Relaxed structures from a DFT study of these cases:
- solid Al(C3H9As)Br3 (C3H9As has SMILES C[As](C)C); molecular crystal, 2 formula units per primitive cell, hypothetical packing copied from the Ga analogue
- gaseous Al(C3H9As)Br3 (C3H9As has SMILES C[As](C)C); 2 formula units per primitive cell, hypothetical packing copied from the Ga analogue

They can include metastable forms, forms that only their symmetry keeps from distorting, and reference structures, such as a clean host or a free molecule. Many lattices were held, and may come from another functional.

The crystal (Al(C3H9As)Br3), relaxed in rev-vdW-DF2 with the lattice free:
{"group": "P2_1/m", "cell": {"a": 6.684, "b": 10.651, "c": 7.959, "beta": 113.34}, "sites": [["Al", "2e", 0.0854, 0.25, 0.0819], ["As", "2e", 0.0577, 0.25, 0.7589], ["Br", "2e", 0.2628, 0.75, 0.9244], ["Br", "4f", 0.2775, 0.071, 0.2166], ["C", "2e", 0.2395, 0.75, 0.4272], ["C", "4f", 0.1983, 0.1057, 0.6996], ["H", "2e", 0.2334, 0.75, 0.5632], ["H", "4f", 0.12, 0.0194, 0.719], ["H", "4f", 0.1823, 0.1143, 0.5571], ["H", "4f", 0.3236, 0.6655, 0.4101], ["H", "4f", 0.3709, 0.1055, 0.7934]]}

A free molecule (1 Al, 1 As, 3 Br, 3 C and 9 H atoms), relaxed in rev-vdW-DF2:
17
pbc="F F F"
H 1.921 1.555 0.55
H 2.499 -0.132 0.382
H 1.673 0.385 1.898
H 0.454 -2.475 0.279
H -1.301 -2.137 0.387
H -0.236 -1.803 1.802
H -1.129 2.142 0.739
H -2.306 0.793 0.68
H -1.174 0.933 2.075
Br 0.299 2.444 -2.778
Br 1.555 -1.218 -3.143
Br -2.257 -0.484 -2.907
C 1.716 0.508 0.808
C -0.304 -1.807 0.706
C -1.297 1.088 0.995
Al -0.114 0.209 -2.487
As 0.001 -0.001 0.014
